Relaxed crystal structures

Mg2BN2Br (C2/c), relaxed in r2SCANh:
{"group": "C2/c", "cell": {"a": 9.129, "b": 6.604, "c": 6.478, "beta": 109.27}, "sites": [["Mg", "8f", 0.2418, 0.1032, 0.1638], ["B", "4e", 0, 0.8866, 0.25], ["N", "8f", 0.1547, 0.1128, 0.8221], ["Br", "4e", 0, 0.3692, 0.25]]}

Li3BN2 (P42/mnm), relaxed in r2SCANh:
{"group": "P4_2/mnm", "cell": {"a": 4.623, "c": 5.171}, "sites": [["B", "2a", 0, 0, 0], ["N", "4f", 0.2042, 0.2042, 0], ["Li", "2b", 0, 0, 0.5], ["Li", "4d", 0, 0.5, 0.25]]}

Li3BN2 (C2/m), relaxed in r2SCANh:
{"group": "C2/m", "cell": {"a": 4.884, "b": 4.993, "c": 4.657, "beta": 104.76}, "sites": [["B", "2a", 0, 0, 0], ["N", "4i", 0.2044, 0, 0.2525], ["Li", "2b", 0, 0.5, 0], ["Li", "4h", 0, 0.2482, 0.5]]}

LiBeBN2 (Cccm), relaxed in r2SCANh:
{"group": "Cccm", "cell": {"a": 4.84, "b": 8.649, "c": 4.639}, "sites": [["Be", "4a", 0, 0, 0.25], ["Li", "4b", 0, 0.5, 0.25], ["B", "4e", 0.25, 0.25, 0], ["N", "8l", 0.2039, 0.0988, 0]]}

KNa2BN2 (I4/mmm), relaxed in r2SCANh:
{"group": "I4/mmm", "cell": {"a": 4.197, "c": 10.261}, "sites": [["B", "2a", 0, 0, 0], ["N", "4e", 0, 0, 0.1307], ["K", "2b", 0, 0, 0.5], ["Na", "4d", 0, 0.5, 0.25]]}

LiBeB3N4 (P-6m2), relaxed in r2SCANh:
{"group": "P-6m2", "cell": {"a": 5.147, "c": 3.731}, "sites": [["Be", "1a", 0, 0, 0], ["B", "3j", 0.4995, 0.5005, 0], ["N", "3j", 0.1752, 0.8248, 0], ["N", "1e", "2/3", "1/3", 0], ["Li", "1d", "1/3", "2/3", 0.5]]}

LiBeB3N4 (Cm), relaxed in r2SCANh:
{"group": "Cm", "cell": {"a": 8.876, "b": 5.147, "c": 4.268, "beta": 116.8}, "sites": [["Be", "2a", 0.995, 0, 0.97], ["N", "2a", 0.8045, 0, -0.1037], ["B", "2a", 0.4848, 0, -0.0797], ["N", "2a", 0.313, 0, -0.095], ["N", "4b", 0.077, 0.2624, -0.05], ["B", "4b", 0.7293, 0.2491, -0.0903], ["Li", "2a", 0.748, 0, 0.3771]]}

LiBeB3N4 (C2), relaxed in r2SCANh:
{"group": "C2", "cell": {"a": 5.117, "b": 8.845, "c": 4.621, "beta": 123.14}, "sites": [["Be", "2a", 0, 0, 0], ["N", "2a", 0, 0.176, 0], ["B", "2a", 0, 0.4985, 0], ["N", "2a", 0, 0.6702, 0], ["N", "4c", 0.2296, 0.9174, -0.0673], ["B", "4c", 0.2584, 0.256, 0.0285], ["Li", "2b", 0, 0.0731, 0.5]]}

LiBeB3N4 (R3m), relaxed in r2SCANh:
{"group": "R3m", "cell": {"a": 5.121, "c": 10.481}, "sites": [["Be", "3a", 0, 0, 0.035], ["N", "9b", 0.8271, 0.1729, 0.0015], ["B", "9b", 0.5017, 0.4983, -0.0061], ["N", "3a", 0, 0, 0.3221], ["Li", "3a", 0, 0, 0.8332]]}

LiBeB3N4 (Pm), relaxed in r2SCANh:
{"group": "Pm", "cell": {"a": 4.457, "b": 5.132, "c": 4.017, "beta": 106.69}, "sites": [["Be", "1a", 0.023, 0, 0.08], ["N", "1a", 0.3802, 0, 0.0911], ["B", "2c", 0.5154, 0.2583, 0.0619], ["N", "2c", 0.8282, 0.2613, 0.0288], ["B", "1b", -0.0024, 0.5, 0.0357], ["N", "1b", 0.3365, 0.5, 0.059], ["Li", "1a", 0.5903, 0, 0.6179]]}
